Relaxed structures from a DFT study of CH3N adsorbed on Si-terminated tetragonal WSi2(112)

They can include metastable forms and reference structures, such as a clean host or a free molecule. Learned potentials proposed many of the starting structures, and made any amorphous part.

A slab (CH3NSi60W24), relaxed in rev-vdW-DF2 with the first 48 atoms held:
89
Lattice="12.8777 0 0 -3.2607 9.6582 0 0 0 25" pbc="T T F"
Si 3.079 3.092 6
Si 9.518 3.092 6
Si -0.154 6.311 6
Si 6.285 6.311 6
Si 3.051 9.531 6
Si 9.49 9.531 6
Si 5.51 2.3 6.67
Si 11.949 2.3 6.67
Si 2.276 5.519 6.67
Si 8.715 5.519 6.67
Si -0.957 8.739 6.67
Si 5.482 8.739 6.67
W 1.479 1.485 7.322
W 7.918 1.485 7.322
W 4.685 4.705 7.322
W 11.124 4.705 7.322
W 1.451 7.924 7.322
W 7.89 7.924 7.322
Si 3.887 0.671 7.973
Si 10.326 0.671 7.973
Si 0.654 3.89 7.973
Si 7.093 3.89 7.973
Si 3.86 7.109 7.973
Si 10.299 7.109 7.973
Si 3.085 3.098 8.643
Si 9.524 3.098 8.643
Si -0.148 6.317 8.643
Si 6.29 6.317 8.643
Si 3.057 9.537 8.643
Si 9.496 9.537 8.643
W 5.493 2.283 9.294
W 11.932 2.283 9.294
W 2.26 5.503 9.294
W 8.699 5.503 9.294
W -0.973 8.722 9.294
W 5.465 8.722 9.294
Si 1.462 1.468 9.946
Si 7.901 1.468 9.946
Si 4.668 4.688 9.946
Si 11.107 4.688 9.946
Si 1.435 7.907 9.946
Si 7.874 7.907 9.946
Si 3.893 0.676 10.616
Si 10.332 0.676 10.616
Si 0.66 3.896 10.616
Si 7.099 3.896 10.616
Si 3.866 7.115 10.616
Si 10.304 7.115 10.616
W 3.076 3.097 11.284
W 9.52 3.091 11.272
W -0.148 6.31 11.299
W 6.279 6.306 11.269
W 3.046 9.532 11.278
W 9.489 9.527 11.267
Si 5.51 2.297 11.883
Si 11.946 2.295 11.878
Si 2.264 5.518 11.917
Si 8.716 5.511 11.887
Si -0.964 8.746 11.898
Si 5.476 8.74 11.884
Si 1.454 1.486 12.707
Si 4.696 4.688 12.678
Si 7.905 1.467 12.776
Si 11.098 4.676 12.775
Si 7.854 7.896 12.761
Si 1.457 7.958 12.754
W 3.903 0.74 13.175
W 10.362 0.692 13.176
W 0.684 3.892 13.184
W 7.122 3.926 13.182
W 3.885 7.138 13.184
W 10.308 7.135 13.179
Si 3.065 3.089 13.917
Si 9.518 3.089 13.884
Si 6.257 6.289 13.886
Si -0.213 6.549 13.861
Si 3.056 9.531 13.901
Si 9.49 9.512 13.872
Si 5.581 2.323 14.392
Si 12.016 2.261 14.4
Si 8.717 5.596 14.418
Si 5.586 8.73 14.397
Si 2.55 5.418 14.453
Si -0.998 8.916 14.452
N 0.736 5.378 14.855
H -0.788 4.837 16.233
C 0.283 5.092 16.235
H 0.843 4.234 16.637
H 0.445 5.97 16.881

A slab (CH3NSi60W24), relaxed in rev-vdW-DF2 with the first 48 atoms held:
89
Lattice="12.8777 0 0 -3.2607 9.6582 0 0 0 25" pbc="T T F"
Si 3.079 3.092 6
Si 9.518 3.092 6
Si -0.154 6.311 6
Si 6.285 6.311 6
Si 3.051 9.531 6
Si 9.49 9.531 6
Si 5.51 2.3 6.67
Si 11.949 2.3 6.67
Si 2.276 5.519 6.67
Si 8.715 5.519 6.67
Si -0.957 8.739 6.67
Si 5.482 8.739 6.67
W 1.479 1.485 7.322
W 7.918 1.485 7.322
W 4.685 4.705 7.322
W 11.124 4.705 7.322
W 1.451 7.924 7.322
W 7.89 7.924 7.322
Si 3.887 0.671 7.973
Si 10.326 0.671 7.973
Si 0.654 3.89 7.973
Si 7.093 3.89 7.973
Si 3.86 7.109 7.973
Si 10.299 7.109 7.973
Si 3.085 3.098 8.643
Si 9.524 3.098 8.643
Si -0.148 6.317 8.643
Si 6.29 6.317 8.643
Si 3.057 9.537 8.643
Si 9.496 9.537 8.643
W 5.493 2.283 9.294
W 11.932 2.283 9.294
W 2.26 5.503 9.294
W 8.699 5.503 9.294
W -0.973 8.722 9.294
W 5.465 8.722 9.294
Si 1.462 1.468 9.946
Si 7.901 1.468 9.946
Si 4.668 4.688 9.946
Si 11.107 4.688 9.946
Si 1.435 7.907 9.946
Si 7.874 7.907 9.946
Si 3.893 0.676 10.616
Si 10.332 0.676 10.616
Si 0.66 3.896 10.616
Si 7.099 3.896 10.616
Si 3.866 7.115 10.616
Si 10.304 7.115 10.616
W 3.082 3.103 11.313
W 9.513 3.084 11.275
W -0.162 6.304 11.279
W 6.28 6.311 11.267
W 3.048 9.523 11.286
W 9.483 9.528 11.27
Si 5.497 2.297 11.883
Si 11.943 2.293 11.88
Si 2.276 5.498 11.882
Si 8.712 5.515 11.879
Si -0.97 8.722 11.875
Si 5.485 8.729 11.881
Si 4.695 4.743 12.627
Si 1.422 1.457 12.686
Si 7.888 1.463 12.745
Si 1.405 7.917 12.731
Si 11.09 4.686 12.75
Si 7.851 7.909 12.768
W 3.915 0.703 13.166
W 10.358 0.701 13.183
W 0.713 3.913 13.207
W 7.124 3.911 13.185
W 3.888 7.144 13.181
W 10.325 7.133 13.184
Si 9.453 3.089 13.89
Si -0.242 6.328 13.896
Si 6.215 6.294 13.886
Si 2.995 9.529 13.909
Si 9.431 9.538 13.896
Si 2.897 2.88 14.089
Si 2.08 5.853 14.334
Si 5.427 2.482 14.407
Si 11.822 2.559 14.384
Si 8.598 5.733 14.373
Si -1.093 9.011 14.365
Si 5.369 8.983 14.382
N 4.102 3.188 15.366
H 4.917 5.04 16.052
C 4.233 4.23 16.373
H 3.253 4.687 16.584
H 4.62 3.794 17.308
